Relaxed point defects in SrNb8O14 (Pbam)

Each is one defect in a periodic cell, named by the atoms that it adds and removes. Nearby atoms may have rearranged, and its site needn't be the most stable one. Unless it was free, the lattice is the bulk crystal's, which may come from another functional.

One interstitial Cu atom (CuNb32O56Sr4, charge +1), loosely relaxed in r2SCAN:
93
Lattice="9.2551 0 5.9489 -9.2551 0 5.9489 0 -10.2815 5.9489" pbc="T T T"
O -2.406 -1.812 2.953
Nb 1.084 -1.675 2.953
Nb -1.16 -5.931 4.542
Nb 1.169 -4.341 4.547
O -2.421 -4.248 4.467
O 0.046 -2.513 4.464
O 2.215 -0.881 4.466
Nb 5.802 -0.8 4.546
Nb -3.488 -0.818 4.56
Nb 1.13 -6.827 5.894
O -2.465 -6.692 5.915
O 2.468 -3.584 5.925
Nb -1.106 -3.441 5.927
Nb -5.739 -1.7 5.929
Nb 3.512 -1.703 5.925
O -2.165 -1.563 5.922
O 7.088 -1.558 5.928
Sr 0.015 0.001 5.936
Sr -4.607 -5.113 5.973
O -0.081 -7.787 7.334
Nb -1.167 -5.936 7.285
Nb 1.176 -4.351 7.295
Nb -3.448 -0.806 7.305
Nb 5.772 -0.814 7.293
O -2.215 -9.419 7.352
O 2.442 -6.039 7.402
O -2.421 -4.262 7.377
O 6.836 -4.245 7.39
O -4.578 -2.628 7.391
O 4.666 -2.623 7.392
O -9.211 -2.51 7.391
O 0.047 -2.531 7.389
O -7.047 -0.877 7.385
O 2.198 -0.88 7.382
O 0.017 -10.242 8.921
Nb -1.23 -8.715 8.896
O 2.522 -8.466 8.886
O -2.16 -6.997 8.908
O 7.047 -6.992 8.908
Nb -5.689 -6.823 8.904
Nb 3.721 -6.773 8.889
O -4.606 -5.148 8.907
O 0.004 -5.147 8.905
O 4.67 -5.131 8.895
Nb -3.539 -3.465 8.903
Nb 5.754 -3.421 8.902
O -7.049 -3.284 8.903
O 2.197 -3.308 8.902
O -2.416 -1.849 8.904
Nb 1.082 -1.683 8.897
O -4.61 -0.001 8.897
O 0.001 -0.005 8.92
O 4.634 -0.002 8.899
Cu 0.965 -7.376 9.013
O -2.232 -9.426 10.434
O 7.063 -9.403 10.429
O -4.656 -7.674 10.408
O 4.611 -7.662 10.417
O -6.817 -6.013 10.41
O 2.431 -6.045 10.391
O -2.423 -4.26 10.432
O -4.579 -2.623 10.412
O 4.663 -2.629 10.412
O 0.051 -2.53 10.417
O 2.203 -0.886 10.419
Nb -5.793 -9.492 10.494
Nb 3.483 -9.507 10.504
O -0.136 -7.822 10.54
Nb -1.175 -5.936 10.53
Nb 1.178 -4.346 10.512
Sr -4.609 -5.11 11.825
Sr 0.022 -0.005 11.832
O -7.07 -8.716 11.875
O 2.182 -8.715 11.866
Nb -3.512 -8.599 11.877
Nb 5.745 -8.589 11.868
Nb 1.128 -6.824 11.924
O -2.473 -6.694 11.899
O 2.473 -3.585 11.88
Nb -1.109 -3.436 11.88
Nb -5.772 -9.51 13.235
Nb 3.461 -9.489 13.252
O -2.186 -9.405 13.318
O -4.637 -7.665 13.327
O 4.597 -7.673 13.341
O 2.441 -6.011 13.345
Nb -1.17 -5.93 13.271
Nb 1.17 -4.337 13.258
O -0.028 -7.74 13.374
O 2.437 -8.435 14.849
Nb -1.077 -8.613 14.851
O 0.003 -5.121 14.851
O -0.033 -7.747 16.347

One interstitial Cu atom (CuNb32O56Sr4, charge +3), loosely relaxed in r2SCAN:
93
Lattice="9.2551 0 5.9489 -9.2551 0 5.9489 0 -10.2815 5.9489" pbc="T T T"
Sr 0.009 -0.034 0.032
O -2.424 -1.867 2.975
Nb 1.078 -1.667 2.971
O -2.418 -4.26 4.491
Nb 1.205 -4.342 4.52
O -4.601 -2.638 4.487
O 0.042 -2.533 4.478
O 2.192 -0.88 4.496
Nb -1.18 -5.923 4.558
Nb -3.462 -0.809 4.558
Nb 5.801 -0.802 4.583
Nb 1.109 -6.831 5.947
O -2.42 -6.714 5.943
O 2.406 -3.588 5.947
Nb -1.122 -3.443 5.944
Nb -5.756 -1.703 5.939
O -2.179 -1.586 5.94
Sr 0.009 -0.029 5.908
Sr -4.602 -5.153 5.977
Nb 3.501 -1.699 5.952
O 7.075 -1.591 5.957
Nb -3.456 -0.803 7.311
Nb 5.797 -0.811 7.337
O -2.189 -9.421 7.418
O -0.032 -7.744 7.42
O 2.392 -6.008 7.394
Nb -1.201 -5.941 7.354
O -2.426 -4.259 7.406
Nb 1.167 -4.321 7.364
O 6.837 -4.264 7.404
O -4.595 -2.618 7.4
O 4.654 -2.638 7.407
O -9.213 -2.534 7.416
O 0.022 -2.528 7.417
O -7.065 -0.878 7.395
O 2.188 -0.891 7.405
O 0.017 -10.279 8.923
Nb -1.061 -8.622 8.919
O 2.473 -8.435 8.918
Cu 5.565 -8.18 8.863
O -2.221 -7 8.924
O 7.099 -6.985 8.929
Nb -5.676 -6.831 8.92
Nb 3.431 -6.727 8.925
O 4.655 -5.193 8.921
O -9.248 -5.138 8.922
O -4.632 -5.144 8.914
O -0.009 -5.136 8.924
Nb 5.675 -3.453 8.922
Nb -3.583 -3.447 8.923
O -7.005 -3.283 8.92
O 2.275 -3.308 8.921
O -2.442 -1.842 8.921
Nb 1.11 -1.714 8.92
O -4.63 -0.01 8.922
O 0.045 -0.009 8.925
O 4.619 -0.028 8.919
O -2.19 -9.421 10.425
O 7.076 -9.404 10.424
O 9.239 -7.753 10.44
O -4.655 -7.687 10.408
O -0.036 -7.746 10.426
O -2.428 -4.262 10.438
O -4.594 -2.62 10.444
O 0.023 -2.533 10.424
O 2.189 -0.895 10.436
Nb -5.809 -9.497 10.498
Nb 3.445 -9.492 10.54
O 4.54 -7.634 10.509
O -6.822 -6.026 10.453
O 2.4 -6.014 10.46
Nb -1.2 -5.944 10.494
Nb 1.17 -4.323 10.479
Nb -3.502 -8.617 11.85
O -7.098 -8.715 11.874
O 2.16 -8.713 11.909
Nb 5.76 -8.612 11.934
Nb 1.107 -6.836 11.9
O -2.422 -6.718 11.907
Sr -4.605 -5.152 11.874
O 2.406 -3.592 11.897
Nb -1.121 -3.445 11.899
Nb -5.812 -9.492 13.246
Nb 3.449 -9.495 13.287
O -4.743 -7.612 13.251
O 2.43 -6.029 13.342
Nb -1.183 -5.928 13.293
Nb 1.202 -4.344 13.321
O -2.192 -9.396 13.38
O -0.019 -7.757 13.357
O 4.598 -7.685 13.374
Nb -0.907 -8.66 14.878
O 2.417 -8.434 14.866
